Relaxed structures from a DFT study of an O vacancy holding one H in amorphous InGaZnO4 of low density (5.53 g/cm³)

They can include metastable forms and reference structures, such as a clean host or a free molecule. Learned potentials proposed many of the starting structures, and made any amorphous part.

A periodic cell (Ga24HIn24O95Zn24, charge +1), relaxed in r2SCAN:
168
Lattice="13.1141 0 0 0 13.1141 0 0 0 13.1141" pbc="T T T"
O 5.423 3.3 0.124
Zn 6.534 7.298 0.087
O 11.562 5.941 0.406
O 12.03 0.437 0.518
In 9.532 6.335 0.464
O 11.723 10.283 0.525
O 2.032 2.293 0.637
Zn 0.495 9.968 0.573
O 7.602 1.831 0.695
Zn 1.914 4.176 0.905
O 3.876 8.171 0.874
O 6.057 12.251 0.855
O 3.675 5.049 0.976
O 6.562 9.195 0.984
Ga 4.775 9.839 1.03
O 8.184 4.726 1.096
In 7.699 11.021 1.094
O 2.287 12.401 1.244
Ga 4.291 6.619 1.716
Ga 2.592 1.01 1.809
O 9.751 0.611 1.854
O 6.123 6.491 1.86
O 4.459 1.219 1.978
Zn 4.621 3.322 2.046
In 10.78 9.219 2.044
Zn 12.338 5.893 2.219
O 9.363 7.61 2.175
O 9.385 10.692 2.206
Ga 11.573 0.759 2.278
O 1.267 9.815 2.343
Ga 8.306 1.626 2.394
O 0.854 4.707 2.496
O 12.351 7.816 2.497
O 4.243 10.782 2.552
Ga 2.434 11.195 2.653
O 11.756 2.518 2.851
Ga 7.557 4.626 2.912
In 5.433 12.636 2.891
In 7.322 7.834 2.999
O 6.929 11.207 3.249
O 1.611 1.338 3.288
O 8.851 3.178 3.257
O 6.029 3.743 3.297
O 3.292 6.635 3.308
Zn 0.482 2.852 3.369
O 7.114 0.799 3.512
O 3.283 3.73 3.616
Ga 0.187 8.979 3.562
O 12.276 12.878 3.611
Ga 2.214 5.191 3.704
Ga 10.568 3.517 3.825
O 11.226 5.247 3.777
Zn 9.876 6.653 3.874
O 5.481 8.336 3.927
O 8.036 6.027 3.956
O 11.697 9.897 4.029
Zn 8.733 11.004 4.002
O 2.029 11.681 4.358
O 8.05 9.157 4.539
Ga 4.413 7.122 4.698
Ga 11.517 11.609 4.692
In 6.029 10.12 4.779
In 0.911 0.251 4.948
In 4.793 3.656 5.076
O 0.524 8.342 5.247
O 9.812 11.954 5.246
Ga 6.764 1.137 5.254
O 4.946 11.871 5.277
O 4.961 1.604 5.414
O 0.3 2.272 5.416
O 1.556 5.569 5.403
O 5.131 5.685 5.603
O 10.554 3.415 5.697
O 10.339 7.306 5.663
O 3.372 8.002 5.906
Zn 3.08 11.628 5.918
O 7.236 2.729 6.091
Zn 11.887 8.391 6.09
O 12.713 11.993 6.064
Ga 1.688 7.271 6.162
Zn 8.762 8.466 6.167
Zn 1.311 3.784 6.314
In 11.169 5.396 6.396
O 7.28 12.973 6.505
O 3.113 3.273 6.737
Zn 3.563 1.328 6.762
O 2.11 0.119 6.85
In 11.989 2.137 6.936
O 6.005 9.767 6.868
In 8.931 3.034 7.178
In 9.161 12.429 7.233
Zn 4.343 8.884 7.324
O 12.727 4.101 7.352
O 7.666 7.344 7.418
O 8.802 10.095 7.411
In 5.641 11.938 7.424
O 10.118 1.363 7.532
In 5.945 6.029 7.468
O 12.282 6.753 7.606
O 3.565 10.663 7.551
Zn 6.128 2.134 7.682
O 9.551 4.94 7.73
O 11.823 9.487 7.666
Ga 12.534 11.22 7.693
H 1.645 7.501 7.773
O 5.47 4.022 8.033
O 4.941 0.714 8.208
O 10.929 11.861 8.377
O 12.612 1.102 8.634
Ga 8.69 6.282 8.606
O 4.708 7.368 8.593
In 7.197 9.432 8.599
Zn 0.07 5.403 8.704
In 3.498 3.771 8.791
Zn 10.206 10.058 8.761
O 7.601 2.621 8.926
O 0.775 11.35 8.935
Zn 11.684 7.894 9.026
In 1.417 0.429 9.116
O 2.045 5.273 9.056
Zn 2.795 7.376 9.146
Ga 2.627 10.825 9.091
O 6.373 11.251 9.291
O 7.087 5.655 9.365
O 8.716 13.056 9.375
In 10.845 0.46 9.643
O 2.58 2.124 9.604
O 9.815 7.297 9.6
Ga 6.533 3.959 9.891
O 2.351 9.248 9.993
O 3.076 12.315 10
Zn 4.788 0.208 10.167
O 7.059 8.364 10.318
Ga 8.056 1.549 10.432
Zn 5.775 6.955 10.379
O 9.169 9.948 10.387
O 4.765 3.979 10.554
O 13.04 6.014 10.636
O 12.051 9.04 10.554
Zn 7.767 11.815 10.601
Zn 0.572 9.994 10.685
Ga 1.681 5.547 10.907
O 2.955 6.84 11.027
Ga 8.814 8.09 11.027
O 6.583 0.558 11.102
O 0.783 0.789 11.208
O 9.777 1.534 11.21
O 7.578 3.341 11.322
O 11.394 12.286 11.345
In 2.354 2.053 11.697
In 10.611 10.346 11.888
O 3.91 0.637 12.028
O 2.362 4.235 11.986
O 5.347 6.258 12.077
In 12.226 7.387 12.085
In 2.897 8.559 12.134
O 8.099 6.806 12.204
O 0.984 11.242 12.18
Ga 4.41 4.683 12.293
Ga 12.988 12.745 12.265
O 10.239 8.232 12.401
Zn 2.921 12.014 12.357
O 8.786 11.686 12.462
O 0.869 8.389 12.589
O 3.898 10.347 12.575
In 9.987 0.296 12.862
In 5.7 0.988 13.075
Ga 7.311 3.55 13.101

A periodic cell (Ga24HIn24O95Zn24, charge +1), relaxed in HSE06:
168
Lattice="13.1141 0 0 0 13.1141 0 0 0 13.1141" pbc="T T T"
O 5.439 3.298 0.118
Zn 6.527 7.338 0.077
O 11.537 5.94 0.382
O 12.016 0.434 0.511
In 9.521 6.344 0.472
O 11.7 10.292 0.532
O 2.046 2.29 0.634
Zn 0.469 9.965 0.583
O 7.597 1.839 0.703
O 6.096 12.29 0.844
Zn 1.935 4.174 0.898
O 3.855 8.17 0.863
O 6.526 9.241 0.903
O 3.699 5.045 0.976
Ga 4.748 9.833 1.009
O 8.187 4.726 1.105
In 7.688 11.009 1.065
O 2.274 12.414 1.25
Ga 4.298 6.627 1.701
O 9.748 0.602 1.837
Ga 2.593 1.015 1.819
O 6.127 6.545 1.855
O 4.458 1.209 1.981
Zn 4.646 3.314 2.048
In 10.764 9.218 2.035
Zn 12.338 5.888 2.184
O 9.352 7.607 2.183
O 9.347 10.662 2.182
Ga 11.563 0.754 2.272
Ga 8.305 1.604 2.39
O 1.252 9.827 2.36
O 0.871 4.706 2.484
O 12.333 7.818 2.482
O 4.234 10.805 2.517
Ga 2.424 11.202 2.652
In 5.451 12.629 2.849
O 11.746 2.503 2.857
Ga 7.589 4.591 2.926
In 7.335 7.79 3.052
O 1.609 1.347 3.294
O 8.859 3.148 3.258
O 6.035 3.759 3.308
O 3.316 6.625 3.302
O 6.913 11.197 3.251
Zn 0.467 2.849 3.356
O 7.104 0.797 3.513
O 3.295 3.733 3.619
Ga 0.158 8.976 3.555
O 12.266 12.893 3.616
Ga 2.226 5.191 3.686
O 11.213 5.231 3.693
Ga 10.57 3.519 3.826
Zn 9.902 6.639 3.878
O 8.058 5.997 3.962
O 5.503 8.337 3.953
O 11.685 9.918 3.975
Zn 8.731 10.984 3.984
O 2.05 11.715 4.351
O 8.053 9.142 4.548
Ga 4.423 7.117 4.693
Ga 11.518 11.607 4.678
In 6.039 10.123 4.789
In 0.907 0.254 4.944
In 4.787 3.668 5.072
O 0.508 8.323 5.234
O 9.814 11.937 5.237
Ga 6.774 1.138 5.256
O 4.959 11.86 5.312
O 0.289 2.265 5.43
O 1.567 5.565 5.381
O 4.989 1.644 5.467
O 5.132 5.685 5.611
O 10.559 3.457 5.703
O 10.357 7.267 5.685
O 3.375 8.001 5.886
Zn 3.084 11.646 5.924
O 12.723 11.962 6.045
O 7.28 2.713 6.093
Ga 1.703 7.267 6.13
Zn 11.923 8.32 6.17
Zn 8.763 8.443 6.176
Zn 1.308 3.789 6.306
In 11.142 5.386 6.473
O 7.294 12.97 6.501
O 2.102 0.132 6.843
Zn 3.558 1.342 6.782
O 3.104 3.282 6.76
O 6.007 9.76 6.87
In 11.999 2.15 6.951
In 8.94 3.029 7.194
In 9.172 12.443 7.21
Zn 4.336 8.888 7.31
O 12.725 4.101 7.37
O 7.664 7.304 7.412
O 8.798 10.077 7.414
In 5.657 11.942 7.42
O 10.134 1.372 7.509
In 5.935 6.024 7.476
O 12.267 6.742 7.649
O 3.554 10.656 7.553
Zn 6.127 2.15 7.665
H 1.638 7.478 7.746
O 11.821 9.483 7.694
Ga 12.529 11.215 7.679
O 9.545 4.915 7.787
O 5.459 4.029 8.038
O 4.954 0.708 8.204
O 10.927 11.874 8.347
O 12.605 1.108 8.647
Ga 8.672 6.274 8.628
O 4.705 7.369 8.582
In 7.193 9.434 8.588
Zn 0.077 5.388 8.736
In 3.497 3.772 8.803
Zn 10.194 10.081 8.757
O 7.595 2.624 8.931
O 0.765 11.36 8.924
In 1.407 0.439 9.127
O 2.054 5.271 9.077
Zn 11.669 7.893 9.066
Ga 2.619 10.832 9.085
Zn 2.802 7.38 9.159
O 6.389 11.25 9.272
O 7.074 5.647 9.373
O 8.731 13.068 9.358
In 10.843 0.452 9.638
O 2.577 2.128 9.613
O 9.804 7.291 9.605
Ga 6.534 3.952 9.898
O 2.327 9.261 9.989
O 3.056 12.328 9.982
Zn 4.773 0.223 10.157
O 7.081 8.361 10.29
Ga 8.063 1.555 10.429
Zn 5.791 6.959 10.379
O 9.189 9.95 10.398
O 4.772 3.972 10.556
O 12.062 9.038 10.583
Zn 7.776 11.828 10.585
O 13.047 6.003 10.664
Zn 0.555 10.04 10.653
Ga 1.691 5.549 10.922
O 2.934 6.863 11.041
Ga 8.825 8.097 11.029
O 6.59 0.567 11.094
O 0.792 0.793 11.219
O 9.781 1.519 11.206
O 7.588 3.342 11.325
O 11.397 12.283 11.332
In 2.359 2.053 11.702
In 10.616 10.344 11.893
O 3.917 0.643 12.021
O 2.38 4.233 11.985
O 5.347 6.263 12.075
In 12.226 7.385 12.097
In 2.849 8.569 12.144
O 8.105 6.834 12.217
O 0.961 11.245 12.185
Ga 4.429 4.682 12.295
Ga 12.979 12.752 12.26
O 10.248 8.236 12.401
Zn 2.905 12.023 12.374
O 8.795 11.692 12.459
O 0.853 8.361 12.646
O 3.856 10.343 12.569
In 9.99 0.288 12.852
In 5.71 1.001 13.053
Ga 7.326 3.55 13.104

A periodic cell (Ga24HIn24O95Zn24, net moment 1 μB), relaxed in r2SCAN:
168
Lattice="13.1141 0 0 0 13.1141 0 0 0 13.1141" pbc="T T T"
In 5.691 0.941 0.038
Zn 6.442 7.432 0.04
Ga 7.231 3.454 0.092
O 5.444 3.072 0.371
O 11.45 6 0.443
O 11.766 9.881 0.414
O 11.99 0.43 0.529
In 9.398 6.281 0.46
Zn 0.577 10.049 0.587
O 7.797 1.708 0.655
O 2.153 2.346 0.697
O 3.456 5.366 0.654
Zn 1.863 4.238 0.818
O 6.062 12.227 0.943
O 6.51 9.226 0.982
O 3.703 8.308 1.059
Ga 4.74 9.896 1.052
In 7.695 10.989 1.135
O 8.132 4.647 1.17
O 2.251 12.361 1.272
Ga 4.177 6.694 1.746
Ga 2.596 0.967 1.825
O 6.006 6.519 1.754
O 9.758 0.443 1.942
O 4.433 1.084 2.124
Zn 4.647 3.141 2.138
In 10.73 9.098 2.059
Zn 12.275 5.809 2.219
O 9.287 7.515 2.211
O 9.404 10.627 2.193
Ga 11.575 0.646 2.311
Ga 8.333 1.499 2.424
O 1.217 9.837 2.379
O 0.818 4.65 2.474
O 12.353 7.738 2.471
O 4.234 10.771 2.616
Ga 2.429 11.172 2.697
O 11.726 2.412 2.872
Ga 7.58 4.473 3
In 7.249 7.691 3.035
In 5.434 12.565 3.025
O 1.595 1.286 3.298
Zn 0.464 2.787 3.264
O 8.85 3.05 3.305
O 6.939 11.125 3.308
O 6.016 3.685 3.412
O 3.208 6.585 3.359
O 3.289 3.726 3.537
Ga 0.142 8.921 3.54
O 7.114 0.757 3.566
O 12.329 12.716 3.564
O 11.158 5.151 3.713
Ga 2.124 5.135 3.764
Ga 10.565 3.423 3.869
Zn 9.829 6.552 3.916
O 7.981 5.921 4.003
O 5.46 8.213 4.007
O 11.649 9.823 3.986
Zn 8.749 10.881 4.017
O 2.08 11.607 4.429
O 8.05 9.041 4.545
Ga 11.52 11.516 4.694
Ga 4.235 7.132 4.795
In 6.031 10.012 4.827
In 0.914 0.143 4.948
In 4.702 3.617 5.102
O 0.547 8.227 5.182
O 9.818 11.892 5.23
Ga 6.79 1.135 5.311
O 4.978 11.796 5.33
O 4.971 1.555 5.441
O 0.199 2.072 5.381
O 1.505 5.28 5.464
O 10.495 3.351 5.734
O 4.921 5.667 5.71
O 10.347 7.183 5.689
O 3.498 8.347 5.938
Zn 3.115 11.562 6.019
Zn 1.347 3.44 6.123
O 12.699 11.955 6.065
O 7.21 2.729 6.174
Zn 11.938 8.21 6.2
Zn 8.789 8.378 6.182
Ga 1.765 8.804 6.426
In 11.143 5.286 6.507
O 7.357 12.965 6.546
Zn 3.619 1.232 6.828
O 3.142 3.17 6.773
O 2.131 0.068 6.893
O 6.194 9.789 6.936
In 11.995 2.103 6.99
O 12.782 4.046 7.223
In 8.922 2.948 7.259
Zn 0.837 5.73 7.315
In 9.245 12.316 7.253
O 7.67 7.218 7.384
O 9.033 9.983 7.414
In 5.933 5.978 7.477
Zn 4.568 8.917 7.483
In 5.72 11.933 7.467
O 10.139 1.295 7.568
O 12.31 6.718 7.564
O 12.028 9.431 7.657
O 3.735 10.695 7.7
Ga 12.614 11.177 7.707
Zn 6.115 2.141 7.761
O 9.543 4.844 7.838
H 1.691 7.743 7.795
O 5.419 3.996 8.195
O 4.982 0.682 8.265
O 10.992 11.787 8.424
Ga 8.668 6.227 8.631
O 4.651 7.31 8.601
O 12.629 1.082 8.692
In 7.448 9.568 8.674
In 3.404 3.818 8.814
Zn 10.486 9.847 8.837
O 1.925 5.332 8.918
O 7.573 2.656 9
O 0.839 11.353 8.972
In 1.435 0.412 9.179
Zn 2.742 7.351 9.182
Ga 2.657 10.797 9.171
Zn 11.818 7.422 9.315
O 6.43 11.27 9.344
O 7.043 5.678 9.426
O 8.722 13.052 9.396
O 2.694 2.092 9.65
O 9.795 7.239 9.621
In 10.83 0.418 9.66
Ga 6.427 4.02 9.994
O 2.431 9.198 10.067
O 3.083 12.295 10.09
Zn 4.775 0.21 10.229
Zn 5.799 7.086 10.272
O 7.11 8.415 10.291
O 9.183 9.938 10.319
Ga 8.025 1.561 10.466
O 11.949 9.101 10.549
O 4.62 4.367 10.648
Ga 1.158 5.479 10.681
O 12.693 6.32 10.714
Zn 7.767 11.864 10.666
Zn 0.585 9.855 10.798
Ga 8.788 8.039 11.037
O 2.602 6.637 11.072
O 6.579 0.537 11.152
O 0.797 0.841 11.245
O 9.748 1.562 11.221
O 7.414 3.322 11.397
O 11.347 12.309 11.393
In 2.37 2.11 11.745
O 1.862 4.225 11.844
Ga 3.845 5.442 11.944
In 10.547 10.368 11.879
O 4.929 7.04 11.959
O 3.896 0.641 12.083
In 3.037 8.47 12.145
O 7.944 6.717 12.183
O 0.942 11.293 12.186
In 12.156 7.621 12.347
Zn 2.897 12.004 12.334
Ga 12.956 12.791 12.252
O 10.043 8.241 12.439
O 0.944 8.526 12.496
O 8.777 11.679 12.49
O 3.916 10.359 12.566
In 9.893 0.367 12.908

A periodic cell (Ga24HIn24O95Zn24, net moment 1 μB), relaxed in HSE06:
168
Lattice="13.1141 0 0 0 13.1141 0 0 0 13.1141" pbc="T T T"
Zn 6.46 7.503 0.025
Ga 7.296 3.423 0.107
O 5.527 3.012 0.431
O 11.435 5.969 0.385
O 11.955 0.479 0.511
In 9.4 6.274 0.501
O 11.703 10.127 0.49
O 7.915 1.701 0.642
O 3.507 5.357 0.631
Zn 0.508 10.059 0.587
O 2.183 2.35 0.693
Zn 1.893 4.247 0.78
O 6.449 9.322 0.837
O 3.669 8.288 1.033
Ga 4.684 9.884 1.014
O 6.117 12.316 0.962
In 7.672 10.999 1.103
O 8.139 4.644 1.195
O 2.213 12.384 1.261
Ga 4.199 6.697 1.728
Ga 2.577 0.973 1.837
O 6.031 6.609 1.752
O 9.761 0.382 1.974
In 10.708 9.112 2.004
O 4.397 1.06 2.179
Zn 4.688 3.071 2.189
Zn 12.285 5.818 2.155
O 9.285 7.508 2.231
O 9.316 10.56 2.188
Ga 11.571 0.626 2.306
Ga 8.354 1.456 2.438
O 0.848 4.667 2.439
O 12.338 7.761 2.39
O 1.205 9.847 2.37
O 4.208 10.795 2.555
Ga 2.407 11.188 2.675
O 11.712 2.384 2.892
Ga 7.611 4.429 3.03
In 5.436 12.549 3.002
In 7.274 7.633 3.122
Zn 0.446 2.809 3.178
O 1.549 1.304 3.286
O 8.86 3.009 3.321
O 3.251 6.557 3.35
O 6.905 11.106 3.324
O 6.018 3.711 3.45
Ga 0.11 8.92 3.499
O 7.098 0.76 3.567
O 3.294 3.709 3.559
O 11.139 5.133 3.581
O 12.325 12.698 3.555
Ga 2.141 5.126 3.748
Ga 10.572 3.429 3.874
Zn 9.868 6.533 3.93
O 11.623 9.812 3.947
O 8.017 5.878 4.026
O 5.483 8.209 4.046
Zn 8.734 10.857 4.01
O 2.106 11.66 4.402
O 8.046 9.02 4.584
Ga 11.516 11.495 4.676
Ga 4.25 7.118 4.796
In 0.893 0.143 4.934
In 6.045 10.008 4.858
In 4.687 3.625 5.12
O 0.533 8.236 5.143
O 9.819 11.862 5.229
Ga 6.805 1.127 5.318
O 0.183 2.04 5.422
O 1.497 5.255 5.438
O 4.979 11.776 5.363
O 5.005 1.593 5.51
O 10.503 3.42 5.742
O 4.927 5.662 5.729
O 10.36 7.142 5.716
O 3.491 8.32 5.932
Zn 3.104 11.581 6.02
O 12.713 11.902 6.035
Zn 1.343 3.419 6.1
O 7.266 2.7 6.186
Zn 11.95 8.192 6.196
Zn 8.785 8.346 6.22
Ga 1.76 8.781 6.39
O 7.362 12.939 6.542
In 11.136 5.284 6.612
O 3.134 3.175 6.788
O 2.123 0.071 6.89
Zn 3.609 1.238 6.853
In 12.008 2.114 7.023
O 6.201 9.781 6.966
In 9.255 12.325 7.235
In 8.941 2.957 7.279
O 12.792 4.041 7.253
Zn 0.866 5.708 7.306
O 7.686 7.128 7.372
O 9.029 9.969 7.44
O 10.152 1.31 7.545
In 5.929 5.966 7.496
Zn 4.558 8.919 7.471
In 5.717 11.932 7.469
O 12.347 6.715 7.559
Zn 6.122 2.149 7.749
O 12.015 9.418 7.657
O 3.722 10.685 7.708
Ga 12.608 11.159 7.686
H 1.675 7.741 7.775
O 9.564 4.817 7.933
O 5.409 3.998 8.21
O 4.991 0.677 8.266
O 10.992 11.799 8.393
O 4.657 7.313 8.598
O 12.62 1.086 8.718
Ga 8.66 6.214 8.682
In 7.454 9.618 8.702
In 3.404 3.8 8.824
O 1.96 5.333 8.921
Zn 10.485 9.87 8.853
O 7.564 2.67 9.008
O 0.824 11.35 8.954
In 1.416 0.404 9.194
Zn 2.751 7.348 9.191
Ga 2.636 10.789 9.164
Zn 11.834 7.436 9.292
O 6.428 11.294 9.352
O 8.731 13.067 9.377
O 7.031 5.67 9.454
O 9.812 7.229 9.64
In 10.825 0.412 9.659
O 2.68 2.085 9.653
Ga 6.423 4.016 10.01
O 2.394 9.192 10.065
O 3.055 12.289 10.079
Zn 4.75 0.215 10.214
Zn 5.816 7.122 10.259
O 7.173 8.394 10.254
O 9.204 9.944 10.358
Ga 8.036 1.582 10.46
O 11.94 9.098 10.544
O 4.619 4.349 10.667
Ga 1.174 5.456 10.671
O 12.714 6.297 10.668
Zn 7.766 11.913 10.674
Zn 0.554 9.885 10.792
O 6.587 0.56 11.142
O 2.6 6.631 11.097
Ga 8.844 8.065 11.056
O 9.75 1.563 11.209
O 0.804 0.827 11.259
O 7.421 3.328 11.409
O 11.345 12.323 11.366
In 2.355 2.104 11.746
O 1.816 4.196 11.836
Ga 3.897 5.484 11.934
O 4.949 7.066 11.941
In 10.556 10.409 11.902
O 3.9 0.647 12.065
In 2.96 8.475 12.149
O 7.997 6.784 12.22
O 0.906 11.303 12.18
In 12.145 7.552 12.276
Zn 2.852 12.019 12.323
Ga 12.924 12.802 12.256
O 10.114 8.278 12.477
O 0.87 8.522 12.507
O 8.775 11.719 12.49
O 3.832 10.351 12.552
In 9.856 0.413 12.928
In 5.7 0.947 13.11

A periodic cell (Ga24HIn24O95Zn24, charge -1), relaxed in r2SCAN:
168
Lattice="13.1141 0 0 0 13.1141 0 0 0 13.1141" pbc="T T T"
O 5.369 3.239 0.129
Zn 6.466 7.377 0.219
O 11.522 5.913 0.419
In 9.504 6.349 0.44
O 11.994 0.464 0.507
O 11.704 10.243 0.545
O 1.931 2.285 0.587
Zn 0.48 9.888 0.554
O 7.572 1.83 0.655
Zn 1.837 4.176 0.843
O 3.955 8.086 0.789
O 5.972 12.269 0.872
O 8.138 4.737 1.034
O 3.627 4.988 0.99
O 6.522 9.225 1.013
Ga 4.715 9.815 1.035
In 7.642 11.067 1.095
O 2.255 12.38 1.245
Ga 4.275 6.553 1.71
O 9.708 0.626 1.827
Ga 2.507 1.006 1.762
O 6.113 6.439 1.941
O 4.365 1.229 1.985
Zn 4.555 3.291 2.06
O 9.308 7.622 2.149
In 10.721 9.245 2.069
Zn 12.304 5.9 2.225
O 9.332 10.722 2.206
Ga 11.522 0.805 2.254
Ga 8.265 1.649 2.353
O 1.213 9.788 2.368
O 0.812 4.714 2.457
O 12.235 7.803 2.583
O 4.185 10.725 2.577
Ga 2.374 11.18 2.654
O 11.692 2.571 2.801
Ga 7.493 4.662 2.854
In 5.335 12.668 2.914
In 7.302 7.805 3.069
O 1.493 1.341 3.22
O 8.806 3.207 3.202
O 6.886 11.252 3.215
O 5.991 3.747 3.273
O 3.274 6.613 3.289
Zn 0.416 2.889 3.355
O 7.069 0.823 3.461
O 3.237 3.714 3.625
Ga 0.113 8.987 3.596
O 12.161 12.937 3.624
Ga 2.177 5.182 3.67
Ga 10.505 3.531 3.82
O 11.203 5.256 3.831
O 8.057 5.999 3.939
Zn 9.878 6.702 3.865
O 5.423 8.31 3.894
O 11.642 9.961 3.984
Zn 8.659 10.998 4.007
O 1.932 11.705 4.339
O 7.984 9.171 4.533
In 5.878 10.157 4.641
Ga 4.379 7.093 4.704
Ga 11.424 11.642 4.691
In 0.813 0.286 4.911
In 4.773 3.698 5.077
O 4.846 11.97 5.107
Ga 6.733 1.18 5.195
O 1.489 5.57 5.337
O 0.436 8.335 5.272
O 9.719 11.943 5.268
O 4.934 1.646 5.379
O 0.237 2.314 5.375
O 5.119 5.691 5.621
O 10.505 3.379 5.676
O 10.239 7.342 5.675
O 3.274 8.036 5.813
Zn 2.986 11.754 5.899
O 7.234 2.738 6.051
O 12.62 12.024 6.052
Ga 1.614 7.246 6.19
Zn 11.834 8.332 6.179
Zn 8.608 8.496 6.209
Zn 1.276 3.811 6.292
In 11.125 5.399 6.343
O 7.202 13.021 6.477
Zn 3.527 1.365 6.716
O 3.082 3.303 6.705
O 5.885 9.859 6.696
O 2.015 0.231 6.781
In 11.97 2.148 6.948
Zn 4.114 9.107 7.1
In 8.905 3.047 7.17
O 12.671 4.137 7.294
In 9.042 12.424 7.254
O 7.494 7.362 7.44
In 5.565 11.962 7.355
O 10.087 1.371 7.546
O 8.573 10.093 7.466
O 3.517 10.941 7.544
Zn 6.138 2.067 7.632
O 12.159 6.77 7.628
O 9.511 4.969 7.658
In 5.596 6.083 7.669
H 1.584 7.296 7.738
O 11.715 9.503 7.696
Ga 12.422 11.252 7.686
O 5.466 3.913 8.055
O 4.883 0.715 8.159
O 10.797 11.858 8.348
Ga 8.643 6.328 8.502
O 12.613 1.121 8.639
Zn 0.077 5.463 8.635
In 6.819 9.356 8.573
Zn 10.041 10.031 8.696
In 3.476 3.666 8.783
O 7.603 2.545 8.896
O 0.605 11.444 8.919
O 4.571 9.014 9.028
In 1.442 0.258 9.063
O 1.931 5.007 9.054
Zn 11.692 7.944 9.092
O 6.33 11.303 9.253
O 7.205 5.518 9.385
Zn 3.966 7.2 9.367
Ga 3.373 10.47 9.39
O 8.675 13.046 9.391
O 9.785 7.332 9.533
In 10.829 0.463 9.61
O 2.667 1.928 9.572
Ga 6.485 3.854 9.816
Zn 4.734 0.252 10.148
O 3.181 12.136 10.102
O 2.21 9.347 10.245
O 7.116 8.332 10.312
Ga 8.025 1.509 10.431
O 9.207 9.998 10.436
Zn 0.543 10.257 10.469
O 4.732 3.918 10.557
O 13.08 6.092 10.605
O 12.121 9.069 10.632
Zn 7.769 11.738 10.56
Ga 1.732 5.595 10.792
Zn 6.494 6.605 10.813
O 3.096 6.787 11.003
Ga 8.872 8.16 10.984
O 6.515 0.579 11.09
O 0.797 0.713 11.175
O 9.757 1.536 11.191
O 7.529 3.316 11.293
O 11.366 12.305 11.349
In 2.304 2.048 11.648
O 2.328 4.248 11.947
In 10.689 10.332 11.87
O 3.843 0.653 12.05
In 12.274 7.369 12.106
In 2.794 8.531 12.121
O 8.036 6.907 12.217
O 0.903 11.219 12.231
Ga 4.351 4.61 12.29
O 5.451 6.079 12.254
Zn 2.873 11.988 12.289
Ga 12.966 12.748 12.281
O 10.259 8.172 12.362
O 8.728 11.701 12.466
O 3.831 10.324 12.613
In 9.947 0.288 12.835
O 0.904 8.133 12.899
In 5.645 0.985 13.057
Ga 7.243 3.545 13.064
